Relaxed surfaces of La3GaO6 (Cmc21)

Miller indices refer to the conventional cell with roughly a = 9.3 Å, b = 11.7 Å, c = 5.7 Å. A slab's termination, or an adsorbate's site, needn't be the most stable one. Unless it was free, the lattice is the bulk crystal's, which may come from another functional.

A (110) slab (4 Ga, 12 La and 24 O atoms), relaxed in r2SCAN:
40
Lattice="5.6844 0 0 0 7.5556 0 0 0 29.6957" pbc="T T F"
La 2.973 3.762 8.235
O 2.298 6.002 8.155
O 2.121 1.654 8.362
Ga 2.881 0.05 8.906
O 4.673 0.199 9.271
O 4.637 3.802 9.71
La 0.31 5.843 9.797
O 1.778 3.942 10.133
La 0.478 1.915 10.329
O 1.917 7.433 10.572
O 4.834 5.979 11.878
La 3.339 3.892 11.96
O 4.642 1.917 12.232
O 1.804 2.11 12.423
La 3.137 0.155 12.613
O 1.914 5.565 13.262
Ga 0.09 5.756 13.484
O 4.846 4.244 14.092
La 0.304 2.111 14.2
O 5.089 7.128 14.544
O 2.246 0.427 15.152
La 3.146 5.445 15.496
O 2.004 3.312 15.604
Ga 2.932 1.8 16.211
O 4.757 1.991 16.434
La 0.295 7.401 17.082
O 4.646 5.445 17.273
O 1.8 5.639 17.464
La 0.497 3.664 17.736
O 1.992 1.576 17.817
O 4.759 0.123 19.124
La 3.32 5.641 19.367
O 4.62 3.614 19.563
La 3.152 1.713 19.899
O 1.795 3.754 19.985
O 1.831 7.357 20.425
Ga 0.039 7.506 20.79
O 4.963 5.902 21.334
O 5.14 1.553 21.54
La 0.131 3.794 21.461

A (221) slab (8 Ga, 24 La and 48 O atoms), relaxed in r2SCAN with the first 35 atoms held:
80
Lattice="7.5556 0 0 1.7036 13.5438 0 0 0 27.3398" pbc="T T F"
Ga 1.773 0.825 11.387
O 4.996 13.266 11.403
O 5.454 2.825 11.47
La 1.846 7.807 11.455
La 3.828 11.05 11.677
La 3.654 4.382 11.908
O 2.123 13.192 11.907
La 5.431 0.585 12.151
O 1.982 2.449 12.241
La 5.605 7.611 12.151
Ga 7.486 10.451 12.208
La 7.414 3.827 12.373
O 1.519 5.706 12.619
O 3.594 8.868 12.595
O 5.666 5.302 12.874
O 7.741 8.802 13.069
O 7.277 11.894 13.341
O 7.137 1.672 14.011
O 3.805 11.345 13.999
O 4.263 1.242 14.285
O 3.292 4.494 14.492
Ga 1.773 5.596 14.476
La 1.846 12.579 14.544
O 5.454 7.596 14.56
La 2.125 2.278 14.766
O 7.975 4.42 14.997
La 3.654 9.154 14.998
La 5.431 5.356 15.24
La 5.605 12.382 15.241
Ga 5.783 1.678 15.298
O 1.982 7.22 15.33
La 7.414 8.599 15.462
O 1.89 0.096 15.685
O 1.519 10.478 15.709
O 5.666 10.073 15.963
O 3.799 1.727 7.907
O 1.586 5.444 8.062
O 5.899 5.243 8.214
O 5.009 8.618 8.189
O 7.236 11.564 8.422
La 1.94 3.037 8.488
La 3.812 6.318 8.542
Ga 3.568 9.589 8.574
La 5.461 13.195 8.846
O 2.13 8.58 8.854
Ga 7.54 5.618 9.01
La 7.15 9.348 9.017
O 3.667 11.337 8.972
La 5.573 2.918 9.108
O 1.473 0.873 9.495
O 3.615 4.049 9.521
La 9.067 12.513 9.497
O 5.71 0.541 9.754
O 7.712 3.922 9.908
O 7.353 7.138 10.107
O 3.809 6.606 10.775
O 8.861 10.494 10.911
O 6.01 10.014 11.063
O 7.715 13.535 16.041
O 5.557 3.106 16.395
O 2.168 2.601 16.991
O 7.094 6.52 16.961
O 4.177 6.051 17.152
O 3.259 9.328 17.521
Ga 1.74 10.45 17.582
O 5.538 12.332 17.696
La 7.701 3.781 17.771
La 2.141 7.076 17.863
O 7.898 9.269 17.91
La 1.979 0.414 18.095
La 3.883 3.664 18.335
Ga 5.719 6.441 18.265
La 5.514 9.916 18.305
O 1.882 12.095 18.341
La 5.798 0.096 18.443
O 7.514 1.59 18.567
O 1.942 5.012 18.672
O 3.947 1.427 18.981
O 5.906 4.742 18.96
O 5.272 7.907 19.182

A (131) slab (8 Ga, 24 La and 48 O atoms), relaxed in r2SCAN with the first 33 atoms held:
80
Lattice="9.4552 0 0 -1.2589 10.916 0 0 0 27.3791" pbc="T T F"
Ga 5.113 9.117 11.394
O -0.21 7.728 11.503
La 7.928 1.541 11.671
O 5.539 1.93 11.812
O 4.765 7.371 11.992
La 2.158 7.518 11.959
La 3.577 0.471 12.422
La 8.345 5.662 12.364
Ga 4.876 3.559 12.469
O 1.277 5.324 12.476
O 6.044 10.176 12.586
O 0.992 1.264 12.733
La -0.975 9.528 12.858
O 6.142 4.656 13.246
O 1.33 9.386 13.244
O 3.371 3.018 13.433
O 7.539 7.577 13.946
O 8.024 2.102 14.126
O 2.817 6.982 14.218
La 5.183 6.755 14.298
Ga 0.334 1.555 14.457
O 4.467 0.167 14.566
La 1.89 4.895 14.735
O -0.498 5.284 14.875
La 5.575 10.873 15.023
O 8.182 10.726 15.055
La 2.308 9.016 15.427
La 6.995 3.826 15.485
Ga 8.294 6.913 15.532
O 4.694 8.679 15.54
O 1.266 2.614 15.649
O 4.409 4.618 15.796
La 3.702 1.966 15.921
O 5.389 0.336 8.039
O 0.217 1.121 7.963
O -0.07 6.45 8.126
La 7.73 0.093 8.333
O 5.863 4.327 8.52
Ga 1.527 5.921 8.709
La 2.926 9.505 8.755
O 0.684 9.618 8.755
La 8.243 4.159 8.905
O 1.447 4.208 9.109
O 2.835 7.043 9.221
Ga 1.275 0.392 9.265
La 4.918 2.382 9.287
O 7.221 1.972 9.416
La 8.344 8.113 9.459
O 5.787 8.814 9.595
La 5.103 6.077 9.874
O 2.73 1.253 10.055
O 7.399 6.037 10.152
O 8.032 10.618 10.342
O 4.101 4.217 10.877
O 3.357 9.673 11.012
O 8.835 3.626 11.069
La 1.765 3.347 11.343
O 6.029 1.786 16.282
O 6.763 6.235 16.297
O 0.119 7.991 16.26
O 1.6 10.908 16.961
O 1.926 5.461 17.087
O 6.274 10.4 17.223
Ga 3.699 4.903 17.522
La -0.825 10.186 17.595
O 7.675 3.611 17.691
O 2.827 8.395 17.7
La 5.156 8.444 17.904
O 3.214 3.163 17.986
La 0.751 3.366 18.142
La 6.909 1.358 18.425
O 4.749 6.009 18.538
La 0.875 7.202 18.487
O 7.636 7.873 18.514
Ga 2.358 10.098 18.502
O 9.217 1.295 18.59
La 7.116 5.665 18.722
O 4.041 10.578 18.982
O 0.812 9.478 19.247
O -0.071 5.249 19.258
